Relaxed point defects in Ge4Sb2Te7 (R-3m)

Each is one defect in a periodic cell, named by the atoms that it adds and removes. Nearby atoms may have rearranged, and its site needn't be the most stable one. Unless it was free, the lattice is the bulk crystal's, which may come from another functional.

One Te vacancy (Ge28Sb14Te48, charge +2), relaxed in r2SCAN+rVV10:
90
Lattice="-8.4598 -7.3264 0 2.1149 -10.9896 0 -4.2299 -2.4421 24.1124" pbc="T T T"
Te -6.309 -18.229 0.02
Te -4.174 -14.597 0.021
Te -6.293 -10.925 0.019
Te -2.067 -10.928 0.022
Te -4.177 -7.271 0.024
Te 0.052 -7.253 0.034
Te -2.075 -3.583 0.027
Ge -2.196 -6.228 1.648
Ge -6.445 -6.14 1.621
Ge -0.057 -2.553 1.639
Ge -6.423 -13.537 1.678
Ge -2.194 -13.549 1.666
Ge -4.329 -9.874 1.697
Ge -0.092 -9.888 1.663
Te 0.062 -4.758 3.433
Te -6.275 -15.784 3.456
Te -4.169 -12.105 3.478
Te 0.058 -12.108 3.453
Te -6.28 -8.463 3.468
Te -2.086 -8.438 3.475
Te -4.169 -4.789 3.472
Ge -2.075 -11.034 5.029
Ge -6.429 -10.883 4.986
Ge -4.275 -14.775 5.096
Ge -2.125 -3.76 5.141
Ge -8.546 -7.363 5.174
Ge -0.095 -7.383 5.15
Ge -4.272 -7.337 5.161
Te -8.415 -9.705 6.839
Te 0.024 -9.616 6.85
Te -1.993 -13.254 6.945
Te -6.284 -5.992 6.853
Te -2.063 -6.003 6.878
Te -6.266 -13.461 7.031
Te -4.236 -9.658 6.98
Sb -6.308 -8.629 8.738
Sb -6.384 -15.758 8.772
Sb -8.494 -12.186 8.923
Sb -0.077 -12.247 8.858
Sb -4.259 -4.91 8.898
Sb -4.224 -12.229 9.012
Sb -2.101 -8.517 8.968
Te -8.405 -14.54 10.644
Te -6.334 -10.879 10.62
Te -4.213 -7.246 10.617
Te -2.13 -3.544 10.624
Te -4.211 -14.589 10.653
Te -2.059 -10.9 10.67
Te -8.34 -17.087 13.51
Te -6.245 -13.397 13.508
Te -2.038 -13.403 13.509
Te -4.151 -9.753 13.508
Te -8.386 -9.715 13.509
Te -6.277 -6.103 13.515
Te -2.019 -6.079 13.483
Sb -6.342 -15.921 15.232
Sb -8.462 -12.265 15.213
Sb -4.231 -12.266 15.243
Sb -10.588 -8.599 15.231
Sb -6.352 -8.599 15.237
Sb -2.125 -8.598 15.207
Sb -4.223 -4.933 15.211
Te -8.412 -14.614 17.28
Te -4.174 -14.62 17.282
Te -10.526 -10.963 17.278
Te -6.299 -10.967 17.277
Te -2.068 -10.946 17.28
Te -8.414 -7.29 17.276
Te -4.18 -7.292 17.261
Ge -8.539 -17.214 18.927
Ge -10.65 -13.552 18.896
Ge -2.198 -13.552 18.929
Ge -6.421 -13.55 18.911
Ge -8.532 -9.895 18.902
Ge -4.311 -9.89 18.91
Ge -6.433 -6.226 18.934
Te -10.533 -15.811 20.695
Te -6.295 -15.834 20.7
Te -8.411 -12.169 20.706
Te -4.178 -12.156 20.689
Te -10.52 -8.491 20.698
Te -6.296 -8.502 20.698
Te -4.182 -4.835 20.707
Ge -10.662 -18.45 22.329
Ge -8.562 -14.769 22.333
Ge -4.332 -14.782 22.363
Ge -10.677 -11.125 22.353
Ge -6.447 -11.122 22.372
Ge -8.55 -7.46 22.36
Ge -4.33 -7.464 22.357

One Te vacancy (Ge28Sb14Te48, charge -2), loosely relaxed in r2SCAN+rVV10:
90
Lattice="-8.4598 -7.3264 0 2.1149 -10.9896 0 -4.2299 -2.4421 24.1124" pbc="T T T"
Te -6.284 -18.221 0.011
Te -6.261 -10.91 0.02
Te -2.043 -10.924 0.022
Te -4.194 -7.238 0.019
Te 0.043 -7.242 0.018
Te -2.041 -3.587 0.009
Ge -6.515 -13.48 1.836
Ge -0.033 -10.006 1.815
Ge -4.238 -9.945 1.759
Ge -0.066 -2.583 1.79
Ge -2.19 -13.772 1.913
Ge -6.462 -6.264 1.939
Ge -2.405 -6.108 1.964
Ge -4.549 -5.052 3.178
Te -6.324 -15.812 3.437
Te -4.19 -12.151 3.433
Te -6.321 -8.498 3.436
Te -2.088 -8.454 3.448
Te -0.002 -4.82 3.44
Te 0.024 -12.219 3.453
Ge -4.081 -14.938 4.963
Ge -4.243 -7.136 5.003
Ge -6.424 -11.128 5.196
Ge -8.494 -7.421 5.22
Ge -2.176 -11.084 5.252
Ge -0.157 -7.401 5.261
Te -6.319 -13.392 6.797
Te -2.057 -13.401 6.804
Te -8.437 -9.725 6.811
Te -4.209 -9.685 6.794
Te 0.027 -9.715 6.809
Te -6.319 -6.042 6.805
Te -2.122 -6.013 6.8
Sb -4.165 -12.199 8.702
Sb -2.19 -8.466 8.748
Sb -8.409 -12.276 8.786
Sb -6.444 -8.631 8.784
Sb -6.345 -15.888 8.921
Sb -0.084 -12.253 8.859
Sb -4.235 -4.918 8.941
Te -6.363 -10.931 10.531
Te -2.13 -10.915 10.515
Te -8.472 -14.576 10.573
Te -4.236 -14.55 10.572
Te -8.476 -7.255 10.588
Te -4.218 -7.269 10.599
Te -2.1 -3.593 10.572
Te -8.324 -16.998 13.52
Te -6.203 -13.328 13.528
Te -1.978 -13.328 13.539
Te -8.31 -9.664 13.538
Te -4.088 -9.682 13.527
Te -6.191 -6.008 13.517
Te -1.97 -5.999 13.531
Sb -6.286 -15.859 15.244
Sb -8.397 -12.191 15.276
Sb -4.176 -12.197 15.289
Sb -10.511 -8.538 15.288
Sb -6.273 -8.526 15.272
Sb -2.057 -8.533 15.26
Sb -4.168 -4.854 15.257
Te -8.34 -14.535 17.278
Te -4.124 -14.542 17.282
Te -10.471 -10.878 17.283
Te -6.234 -10.876 17.272
Te -2.006 -10.878 17.278
Te -8.337 -7.208 17.274
Te -4.103 -7.204 17.287
Ge -8.456 -17.161 18.994
Ge -10.559 -13.495 19.013
Ge -6.336 -13.486 19.01
Ge -2.132 -13.48 19.008
Ge -8.484 -9.812 19.034
Ge -4.246 -9.826 19.009
Ge -6.327 -6.186 19.002
Te -10.467 -15.774 20.683
Te -6.242 -15.767 20.675
Te -8.358 -12.089 20.701
Te -4.132 -12.087 20.711
Te -10.47 -8.44 20.69
Te -6.241 -8.428 20.693
Te -4.129 -4.767 20.699
Ge -10.66 -18.336 22.543
Ge -8.482 -14.783 22.454
Ge -4.26 -14.781 22.45
Ge -10.604 -11.096 22.464
Ge -6.388 -11.091 22.524
Ge -4.267 -7.454 22.488
Ge -8.538 -7.431 22.49
Te -8.385 -17.003 24.103

One Te vacancy (Ge28Sb14Te48, charge -3, atomic moments summing to 0.6 μB), relaxed in r2SCAN+rVV10:
90
Lattice="-8.4598 -7.3264 0 2.1149 -10.9896 0 -4.2299 -2.4421 24.1124" pbc="T T T"
Te -4.175 -14.597 0.002
Te -6.29 -10.923 0.004
Te -2.08 -10.933 0.008
Te -4.193 -7.249 0.01
Te 0.024 -7.246 0.006
Te -2.065 -3.597 0.01
Ge -6.525 -13.479 1.848
Ge -0.003 -9.983 1.816
Ge -4.259 -9.919 1.777
Ge -0.026 -2.561 1.783
Ge -2.142 -13.778 1.972
Ge -6.237 -6.129 1.978
Ge -2.367 -6.074 1.99
Ge -4.398 -4.979 3.332
Te -6.341 -15.82 3.416
Te -4.201 -12.164 3.425
Te 0.016 -12.215 3.448
Te -6.324 -8.482 3.427
Te -2.097 -8.462 3.439
Te -0.017 -4.814 3.444
Ge -4.037 -14.909 4.998
Ge -4.179 -7.078 5.027
Ge -6.393 -11.076 5.197
Ge -2.165 -11.067 5.228
Ge -8.484 -7.425 5.199
Ge -0.091 -7.404 5.233
Te -6.327 -13.395 6.792
Te -2.079 -13.396 6.799
Te -8.446 -9.733 6.805
Te -4.221 -9.713 6.796
Te 0.013 -9.725 6.791
Te -6.323 -6.055 6.801
Te -2.113 -6.021 6.805
Sb -4.149 -12.208 8.679
Sb -2.173 -8.456 8.745
Sb -8.395 -12.262 8.783
Sb -6.442 -8.634 8.777
Sb -6.34 -15.876 8.894
Sb -0.065 -12.249 8.868
Sb -4.233 -4.922 8.912
Te -4.249 -14.573 10.55
Te -6.351 -10.948 10.501
Te -2.142 -10.927 10.497
Te -8.488 -14.572 10.556
Te -8.487 -7.26 10.575
Te -4.227 -7.269 10.584
Te -2.112 -3.603 10.566
Te -8.351 -17.023 13.517
Te -2.001 -13.354 13.542
Te -6.225 -13.348 13.528
Te -8.341 -9.677 13.538
Te -4.109 -9.702 13.528
Te -6.219 -6.034 13.518
Te -1.992 -6.019 13.53
Sb -6.299 -15.859 15.258
Sb -8.404 -12.187 15.282
Sb -4.18 -12.194 15.31
Sb -10.528 -8.536 15.291
Sb -6.284 -8.531 15.283
Sb -2.068 -8.535 15.271
Sb -4.182 -4.852 15.275
Te -8.368 -14.556 17.268
Te -4.147 -14.561 17.272
Te -10.494 -10.899 17.275
Te -6.253 -10.892 17.267
Te -2.022 -10.895 17.272
Te -8.366 -7.234 17.268
Te -4.135 -7.23 17.278
Ge -8.423 -17.122 19.026
Ge -10.559 -13.484 19.025
Ge -6.338 -13.478 19.021
Ge -2.12 -13.474 19.009
Ge -8.482 -9.805 19.031
Ge -4.222 -9.816 19.006
Ge -6.335 -6.178 19.007
Te -10.496 -15.786 20.678
Te -6.277 -15.79 20.663
Te -8.387 -12.111 20.684
Te -4.162 -12.115 20.683
Te -10.491 -8.456 20.673
Te -6.267 -8.451 20.672
Te -4.147 -4.785 20.684
Ge -8.445 -14.786 22.475
Ge -4.199 -14.707 22.512
Ge -10.611 -11.069 22.47
Ge -6.381 -11.1 22.521
Ge -8.525 -7.412 22.492
Ge -4.278 -7.439 22.478
Ge -10.655 -18.35 22.555
Te -10.566 -20.696 24.097

One Sb vacancy (Ge28Sb13Te49, charge -3), relaxed in r2SCAN+rVV10:
90
Lattice="-8.4598 -7.3264 0 2.1149 -10.9896 0 -4.2299 -2.4421 24.1124" pbc="T T T"
Ge -6.298 -13.411 1.788
Ge -2.055 -13.408 1.78
Ge -4.213 -9.759 1.788
Ge 0.042 -9.76 1.802
Ge -6.347 -6.084 1.803
Ge -2.095 -6.131 1.776
Ge 0.019 -2.465 1.786
Te -6.371 -15.875 3.37
Te -4.275 -12.2 3.369
Te -0.04 -12.215 3.356
Te -6.377 -8.551 3.373
Te -2.144 -8.517 3.365
Te -4.278 -4.867 3.364
Te -0.025 -4.868 3.362
Ge -6.332 -10.977 5.24
Ge -4.201 -7.32 5.214
Ge -2.079 -3.682 5.243
Ge -4.208 -14.637 5.26
Ge -2.05 -11.102 5.296
Ge -0.137 -7.322 5.318
Ge -8.38 -7.205 5.273
Te -2.133 -13.466 6.818
Te -6.39 -13.419 6.792
Te -8.509 -9.755 6.794
Te -0.049 -9.754 6.773
Te -4.258 -9.75 6.784
Te -6.352 -6.063 6.816
Te -2.213 -6.084 6.819
Sb -6.296 -15.837 8.921
Sb -4.27 -12.331 8.931
Sb -8.568 -12.124 8.941
Sb -6.25 -8.501 8.94
Sb 0 -12.299 8.977
Sb -2.209 -8.527 8.979
Te -4.219 -14.699 10.495
Te -4.273 -7.233 10.507
Te -2.248 -3.676 10.509
Te -8.548 -14.615 10.597
Te -6.433 -10.991 10.583
Te -2.185 -11.024 10.615
Te -8.469 -7.27 10.609
Te -8.414 -17.112 13.495
Te -2.06 -13.461 13.494
Te -6.301 -13.448 13.515
Te -8.401 -9.784 13.505
Te -4.19 -9.807 13.499
Te -6.285 -6.118 13.502
Te -2.074 -6.125 13.496
Sb -6.313 -15.87 15.245
Sb -4.194 -12.199 15.247
Sb -6.331 -8.563 15.25
Sb -2.097 -8.543 15.246
Sb -8.428 -12.218 15.25
Sb -10.547 -8.549 15.252
Sb -4.204 -4.884 15.257
Te -8.447 -14.665 17.226
Te -4.211 -14.669 17.236
Te -10.566 -10.991 17.24
Te -6.332 -10.995 17.227
Te -2.098 -11.002 17.226
Te -8.446 -7.34 17.235
Te -4.208 -7.332 17.237
Ge -8.437 -17.1 18.96
Ge -10.551 -13.451 18.962
Ge -6.326 -13.432 18.983
Ge -2.094 -13.44 18.961
Ge -8.434 -9.778 18.96
Ge -4.206 -9.777 18.974
Ge -6.317 -6.097 18.965
Te -10.581 -15.876 20.625
Te -6.342 -15.883 20.616
Te -8.463 -12.224 20.627
Te -4.235 -12.211 20.62
Te -10.579 -8.552 20.628
Te -6.346 -8.555 20.618
Te -4.234 -4.885 20.631
Ge -10.542 -18.328 22.438
Ge -8.43 -14.651 22.438
Ge -4.206 -14.663 22.434
Ge -10.559 -10.977 22.438
Ge -6.32 -10.977 22.438
Ge -8.44 -7.332 22.433
Ge -4.203 -7.332 22.428
Te -8.485 -17.107 24.045
Te -2.136 -13.431 24.047
Te -8.477 -9.763 24.048
Te -6.364 -6.091 24.047
Te -10.589 -13.441 24.056
Te -6.372 -13.429 24.052
Te -4.26 -9.763 24.052

One Ge vacancy (Ge27Sb14Te49, charge -2), relaxed in r2SCAN+rVV10:
90
Lattice="-8.4598 -7.3264 0 2.1149 -10.9896 0 -4.2299 -2.4421 24.1124" pbc="T T T"
Ge -2.115 -6.115 1.739
Ge 0.038 -2.436 1.741
Ge -6.325 -13.564 1.821
Ge -2.004 -13.34 1.807
Ge 0.012 -9.758 1.759
Ge -4.358 -9.719 1.835
Ge -6.33 -6.115 1.754
Te -6.364 -15.879 3.418
Te -4.268 -12.197 3.404
Te -0.02 -12.191 3.421
Te -6.395 -8.528 3.411
Te -2.145 -8.533 3.398
Te -4.265 -4.877 3.4
Te -0.025 -4.871 3.395
Ge -4.246 -14.668 5.194
Ge -6.362 -10.983 5.176
Ge -2.105 -11.005 5.161
Ge 0 -7.36 5.178
Ge -4.246 -7.263 5.159
Ge -2.06 -3.625 5.173
Te -6.381 -13.424 6.782
Te -2.138 -13.409 6.789
Te -4.271 -9.76 6.773
Te -0.007 -9.772 6.79
Te -8.497 -9.742 6.804
Te -6.377 -6.099 6.804
Te -2.145 -6.1 6.775
Sb -2.029 -8.578 8.745
Sb -4.245 -12.199 8.832
Sb -8.514 -12.097 8.78
Sb -6.335 -8.54 8.829
Sb -4.338 -4.955 8.76
Sb -6.392 -15.87 8.853
Sb -0.013 -12.246 8.88
Te -8.526 -14.649 10.54
Te -4.296 -14.625 10.544
Te -6.411 -10.964 10.544
Te -4.312 -7.301 10.533
Te -2.188 -10.966 10.55
Te -8.507 -7.296 10.551
Te -2.165 -3.633 10.577
Te -8.405 -17.121 13.531
Te -6.294 -13.457 13.52
Te -2.052 -13.448 13.527
Te -8.393 -9.779 13.533
Te -4.177 -9.785 13.532
Te -6.292 -6.12 13.541
Te -2.059 -6.13 13.526
Sb -6.327 -15.877 15.272
Sb -8.442 -12.211 15.257
Sb -4.213 -12.213 15.252
Sb -6.323 -8.554 15.267
Sb -10.555 -8.536 15.275
Sb -2.089 -8.542 15.279
Sb -4.206 -4.881 15.265
Te -8.437 -14.659 17.263
Te -4.203 -14.661 17.272
Te -10.543 -11.002 17.27
Te -6.32 -10.999 17.268
Te -2.09 -11.006 17.26
Te -8.439 -7.333 17.275
Te -4.202 -7.338 17.271
Ge -8.45 -17.115 18.974
Ge -10.564 -13.441 18.984
Ge -6.316 -13.437 18.993
Ge -2.101 -13.442 18.982
Ge -8.444 -9.782 18.987
Ge -4.227 -9.773 18.988
Ge -6.34 -6.103 18.989
Te -10.568 -15.875 20.672
Te -6.331 -15.88 20.663
Te -8.455 -12.212 20.672
Te -4.223 -12.227 20.654
Te -6.329 -8.559 20.669
Te -10.56 -8.539 20.664
Te -4.214 -4.891 20.66
Ge -10.523 -18.297 22.449
Ge -10.577 -11.033 22.435
Ge -6.327 -10.992 22.445
Ge -8.467 -7.335 22.44
Ge -4.22 -7.313 22.44
Ge -8.451 -14.65 22.456
Ge -4.255 -14.64 22.451
Te -8.488 -17.104 24.076
Te -10.583 -13.409 24.079
Te -6.338 -13.433 24.089
Te -2.132 -13.419 24.094
Te -8.466 -9.757 24.084
Te -4.243 -9.77 24.091
Te -6.352 -6.107 24.095

One interstitial Te atom (Ge28Sb14Te50, charge -2), loosely relaxed in r2SCAN+rVV10:
92
Lattice="-8.4598 -7.3264 0 2.1149 -10.9896 0 -4.2299 -2.4421 24.1124" pbc="T T T"
Ge -2.142 -6.261 1.619
Ge -2.114 -13.552 1.675
Ge -6.299 -13.509 1.721
Ge -4.24 -9.867 1.678
Ge -0.029 -9.906 1.655
Ge -6.43 -6.209 1.672
Ge -0.021 -2.557 1.65
Te 0.034 -12.172 3.244
Te -2.235 -8.54 3.209
Te 0.061 -4.867 3.185
Te -6.373 -15.819 3.286
Te -4.24 -12.157 3.282
Te -6.381 -8.498 3.255
Te -4.231 -4.868 3.265
Ge -4.157 -14.743 4.969
Ge -6.42 -11.046 5.029
Ge -2.086 -3.731 5.007
Ge -2.001 -10.988 5.115
Ge -4.295 -7.518 5.135
Ge -8.426 -7.269 5.12
Ge -0.225 -7.31 5.111
Te -1.917 -13.435 6.405
Te -6.648 -13.39 6.463
Te -4.24 -9.798 6.732
Te -8.473 -9.659 6.666
Te 0.001 -9.643 6.688
Te -6.362 -6.009 6.68
Te -2.279 -5.999 6.689
Te -4.223 -13.001 8.587
Sb -8.537 -12.17 8.622
Sb -0.011 -12.072 8.758
Sb -6.312 -8.498 8.773
Sb -2.177 -8.498 8.794
Sb -6.111 -15.502 8.948
Sb -4.489 -4.431 8.977
Te -8.513 -14.436 10.44
Te -8.487 -7.192 10.372
Te -4.245 -7.258 10.45
Te -2.208 -3.471 10.462
Te -6.769 -10.75 10.569
Te -1.808 -10.668 10.69
Te -4.339 -15.412 11.259
Sb -4.26 -12.362 11.307
Te -2.058 -13.442 13.532
Te -2.062 -6.1 13.519
Te -8.302 -17.061 13.565
Te -6.338 -13.452 13.615
Te -4.167 -9.753 13.58
Te -8.39 -9.743 13.601
Te -6.249 -6.334 13.79
Sb -8.478 -12.26 15.292
Sb -4.191 -12.293 15.336
Sb -10.527 -8.59 15.278
Sb -2.051 -8.603 15.274
Sb -6.304 -15.998 15.417
Sb -6.317 -8.726 15.428
Sb -4.175 -5.024 15.368
Te -8.413 -14.643 17.282
Te -4.146 -14.641 17.297
Te -10.522 -10.953 17.294
Te -2.079 -10.962 17.259
Te -8.433 -7.341 17.306
Te -4.157 -7.338 17.293
Te -6.308 -11.099 17.35
Ge -8.476 -17.224 18.99
Ge -6.325 -13.559 19.009
Ge -2.101 -13.559 18.995
Ge -10.549 -13.539 19.004
Ge -8.451 -9.917 19.043
Ge -4.235 -9.946 18.99
Ge -6.342 -6.23 19.032
Te -6.31 -15.882 20.641
Te -10.546 -15.847 20.629
Te -8.412 -12.207 20.65
Te -10.536 -8.519 20.637
Te -6.313 -8.531 20.639
Te -4.206 -4.851 20.634
Te -4.204 -12.202 20.656
Ge -10.592 -18.438 22.397
Ge -8.498 -14.816 22.398
Ge -4.278 -14.807 22.386
Ge -10.598 -11.141 22.405
Ge -6.34 -11.111 22.427
Ge -8.472 -7.454 22.396
Ge -4.23 -7.47 22.401
Te -8.431 -17.081 23.998
Te -10.573 -13.43 23.969
Te -6.341 -13.403 24.011
Te -2.113 -13.394 23.998
Te -8.463 -9.739 24.003
Te -4.209 -9.75 23.999
Te -6.352 -6.081 24.015

One interstitial Te atom (Ge28Sb14Te50, charge -1, atomic moments summing to 0.6 μB), loosely relaxed in r2SCAN+rVV10:
92
Lattice="-8.4598 -7.3264 0 2.1149 -10.9896 0 -4.2299 -2.4421 24.1124" pbc="T T T"
Ge -2.134 -13.601 1.638
Ge -2.166 -6.287 1.618
Ge 0.013 -2.622 1.61
Ge -6.356 -13.606 1.665
Ge -4.212 -9.874 1.686
Ge -0.049 -9.915 1.651
Ge -6.421 -6.241 1.679
Te 0.082 -4.882 3.207
Te -6.349 -15.818 3.312
Te -4.223 -12.141 3.308
Te 0.035 -12.139 3.259
Te -6.386 -8.485 3.304
Te -2.198 -8.494 3.263
Te -4.232 -4.86 3.268
Ge -2.068 -11.147 4.946
Ge -4.222 -14.783 4.996
Ge -2.055 -3.887 4.958
Ge -6.409 -11.073 5.087
Ge -4.297 -7.558 5.11
Ge -8.48 -7.371 5.106
Ge -0.117 -7.327 5.175
Te -1.834 -13.469 6.339
Te -6.543 -13.395 6.606
Te -4.249 -9.795 6.72
Te -8.516 -9.678 6.69
Te -0.032 -9.663 6.747
Te -6.376 -6.019 6.718
Te -2.247 -6.036 6.697
Te -3.83 -12.862 8.522
Sb -8.591 -12.238 8.628
Sb -6.429 -15.901 8.725
Sb -6.294 -8.592 8.717
Sb -0.104 -12.167 8.823
Sb -2.225 -8.507 8.855
Sb -4.617 -4.52 9.065
Te -8.58 -14.486 10.424
Te -8.501 -7.275 10.388
Te -4.321 -7.294 10.509
Te -2.25 -3.529 10.523
Te -6.751 -10.801 10.562
Te -1.715 -10.572 10.799
Te -4.578 -15.253 11.094
Sb -4.228 -12.26 11.205
Te -2.042 -13.4 13.535
Te -2.045 -6.065 13.524
Te -8.267 -17.018 13.59
Te -6.32 -13.391 13.618
Te -8.375 -9.7 13.586
Te -4.141 -9.706 13.578
Te -6.239 -6.234 13.709
Sb -4.171 -12.26 15.327
Sb -8.457 -12.246 15.318
Sb -10.523 -8.582 15.282
Sb -2.04 -8.578 15.28
Sb -4.168 -4.996 15.35
Sb -6.282 -15.952 15.415
Sb -6.308 -8.661 15.384
Te -8.402 -14.597 17.297
Te -4.129 -14.59 17.32
Te -6.297 -11.029 17.348
Te -10.523 -10.919 17.309
Te -2.072 -10.922 17.291
Te -8.418 -7.291 17.316
Te -4.155 -7.294 17.3
Ge -8.475 -17.23 18.98
Ge -10.568 -13.533 18.991
Ge -6.32 -13.541 18.984
Ge -2.102 -13.541 18.983
Ge -8.444 -9.916 19.018
Ge -4.234 -9.924 18.992
Ge -6.345 -6.227 19.013
Te -10.53 -15.809 20.648
Te -4.196 -4.821 20.647
Te -6.301 -15.832 20.654
Te -8.413 -12.167 20.666
Te -4.203 -12.156 20.671
Te -10.52 -8.482 20.651
Te -6.299 -8.489 20.652
Ge -10.597 -18.473 22.383
Ge -8.483 -14.829 22.378
Ge -4.269 -14.814 22.375
Ge -10.615 -11.149 22.392
Ge -6.38 -11.131 22.397
Ge -8.471 -7.47 22.377
Ge -4.222 -7.468 22.384
Te -8.422 -17.06 24.006
Te -10.553 -13.389 24.006
Te -6.326 -13.372 24.031
Te -2.112 -13.37 24.028
Te -8.462 -9.716 24.019
Te -4.185 -9.712 24.012
Te -6.335 -6.055 24.023

One interstitial Sb atom (Ge28Sb15Te49, charge +3), relaxed in r2SCAN+rVV10:
92
Lattice="-8.4598 -7.3264 0 2.1149 -10.9896 0 -4.2299 -2.4421 24.1124" pbc="T T T"
Te -6.344 -10.988 0.007
Te -2.111 -10.98 -0.001
Te 0 -7.325 0.001
Te -2.112 -3.654 -0.002
Ge -6.379 -13.451 1.651
Ge -2.13 -13.402 1.674
Ge -4.239 -9.756 1.698
Ge -0.015 -9.803 1.663
Ge -6.321 -6.092 1.696
Ge -2.128 -6.146 1.659
Ge 0.023 -2.443 1.694
Te -6.345 -15.868 3.376
Te -4.246 -12.199 3.369
Te -0.03 -12.198 3.37
Te -6.359 -8.539 3.37
Te -2.128 -8.531 3.364
Te -4.258 -4.876 3.375
Te -0.009 -4.865 3.383
Ge -4.273 -14.675 5.039
Ge -2.164 -11.07 5.029
Ge -6.403 -10.965 5.036
Ge -4.166 -7.283 5.018
Ge -8.496 -7.31 5.06
Ge -0.006 -7.317 5.061
Ge -2.106 -3.675 5.104
Te -6.386 -13.404 6.72
Te -2.157 -13.414 6.742
Te -8.494 -9.755 6.746
Te -0.047 -9.755 6.721
Te -6.363 -6.103 6.716
Te -2.132 -6.09 6.733
Te -4.253 -9.74 6.759
Sb -6.377 -15.894 8.472
Sb -0.148 -12.273 8.714
Sb -8.45 -12.113 8.749
Sb -4.273 -12.14 8.7
Sb -4.193 -4.972 8.74
Sb -6.314 -8.563 8.756
Sb -2.189 -8.61 8.763
Te -4.214 -14.595 10.393
Te -8.543 -7.374 10.399
Te -8.559 -14.589 10.451
Te -2.201 -10.975 10.503
Te -6.393 -10.948 10.503
Te -4.285 -7.323 10.514
Te -2.177 -3.643 10.484
Sb -6.333 -15.874 12.055
Te -2.024 -13.442 13.606
Te -8.411 -9.803 13.609
Te -4.16 -9.785 13.622
Te -2.063 -6.105 13.596
Te -8.463 -17.141 13.72
Te -6.257 -13.377 13.71
Te -6.236 -6.162 13.658
Sb -8.497 -12.201 15.349
Sb -4.084 -12.15 15.395
Sb -6.353 -8.65 15.36
Sb -10.537 -8.619 15.406
Sb -2.153 -8.462 15.372
Sb -4.154 -4.818 15.35
Sb -6.31 -15.858 15.636
Te -8.434 -14.651 17.391
Te -4.171 -14.657 17.387
Te -10.544 -11.008 17.351
Te -6.31 -10.998 17.36
Te -2.069 -10.999 17.367
Te -8.414 -7.35 17.39
Te -4.212 -7.331 17.371
Ge -6.313 -13.459 19.049
Ge -4.244 -9.764 19.001
Ge -6.342 -6.119 19.045
Ge -8.426 -17.08 19.069
Ge -10.639 -13.477 19.085
Ge -2.066 -13.352 19.08
Ge -8.399 -9.798 19.078
Te -10.547 -15.871 20.733
Te -6.338 -15.873 20.73
Te -8.436 -12.215 20.737
Te -4.197 -12.211 20.736
Te -10.551 -8.553 20.742
Te -6.323 -8.558 20.725
Te -4.208 -4.893 20.745
Ge -10.565 -18.352 22.434
Ge -8.486 -14.681 22.414
Ge -4.219 -14.628 22.442
Ge -10.573 -11.014 22.413
Ge -6.371 -10.995 22.413
Ge -8.425 -7.318 22.458
Ge -4.224 -7.293 22.457
Te -8.455 -17.094 24.11
Te -8.455 -9.763 24.103
Te -4.228 -2.441 24.107

One interstitial Ge atom (Ge29Sb14Te49, charge +4), relaxed in r2SCAN+rVV10:
92
Lattice="-8.4598 -7.3264 0 2.1149 -10.9896 0 -4.2299 -2.4421 24.1124" pbc="T T T"
Te -6.32 -11.022 0.032
Te -2.061 -11.022 0.037
Te -4.206 -7.37 0.021
Te -4.169 -14.66 0.055
Te -8.411 -7.35 0.055
Te 0.041 -7.36 0.054
Te -2.079 -3.713 0.053
Ge -6.461 -13.337 1.647
Ge -2.155 -13.346 1.642
Ge -4.365 -9.707 1.633
Ge -0.104 -9.716 1.609
Ge -2.227 -6.081 1.622
Ge -6.449 -6.013 1.646
Ge -0.043 -2.367 1.689
Te -6.301 -15.899 3.434
Te -6.3 -8.611 3.433
Te -4.174 -12.251 3.46
Te 0.069 -12.249 3.457
Te -2.083 -8.618 3.451
Te -4.17 -4.918 3.455
Te 0.039 -4.922 3.455
Ge -4.299 -14.633 5
Ge -6.383 -10.98 4.987
Ge -4.231 -7.261 5.048
Ge -0.151 -7.319 5.046
Ge -2.108 -11.006 5.066
Ge -8.482 -7.189 5.099
Ge -2.187 -3.599 5.05
Te -6.327 -13.505 6.823
Te -2.065 -13.483 6.825
Te -8.413 -9.772 6.815
Te -4.165 -9.845 6.819
Te 0.063 -9.808 6.805
Te -6.281 -6.156 6.828
Te -2.103 -6.145 6.793
Sb -6.188 -8.579 8.641
Sb -6.265 -15.9 8.727
Sb -4.389 -12.334 8.672
Sb -0.057 -12.287 8.664
Sb -8.479 -12.031 8.693
Sb -2.147 -8.502 8.671
Sb -4.223 -4.89 8.902
Te -4.221 -14.694 10.543
Te -8.42 -14.644 10.54
Te -6.338 -11.046 10.468
Te -2.173 -11.042 10.534
Te -8.39 -7.398 10.546
Te -4.191 -7.384 10.515
Te -2.081 -3.668 10.535
Ge -8.453 -17.148 11.372
Te -2.035 -13.505 13.564
Te -6.216 -13.44 13.57
Te -8.405 -9.812 13.554
Te -4.155 -9.772 13.568
Te -2.045 -6.156 13.565
Te -6.272 -6.121 13.57
Te -8.358 -17.137 13.947
Sb -8.464 -12.205 15.238
Sb -6.422 -8.511 15.247
Sb -4.22 -12.135 15.26
Sb -4.253 -4.881 15.275
Sb -6.147 -15.68 15.446
Sb -10.635 -8.747 15.407
Sb -2.251 -8.439 15.37
Te -10.497 -11.069 17.34
Te -6.304 -11.021 17.339
Te -8.429 -7.349 17.337
Te -8.387 -14.661 17.36
Te -4.123 -14.661 17.367
Te -2.053 -11.026 17.372
Te -4.231 -7.352 17.39
Ge -8.516 -17.032 18.929
Ge -8.525 -9.71 18.941
Ge -10.696 -13.465 19.021
Ge -6.439 -13.343 18.967
Ge -4.348 -9.755 18.967
Ge -6.473 -6.039 18.974
Ge -2.079 -13.279 19.063
Te -10.526 -15.901 20.744
Te -8.41 -12.233 20.738
Te -6.306 -8.585 20.727
Te -6.306 -15.891 20.765
Te -4.144 -12.243 20.766
Te -10.526 -8.579 20.755
Te -4.197 -4.942 20.752
Ge -10.657 -18.258 22.389
Ge -8.589 -14.578 22.351
Ge -4.341 -14.597 22.369
Ge -10.694 -10.922 22.354
Ge -6.466 -10.906 22.368
Ge -4.339 -7.274 22.352
Ge -8.518 -7.192 22.43
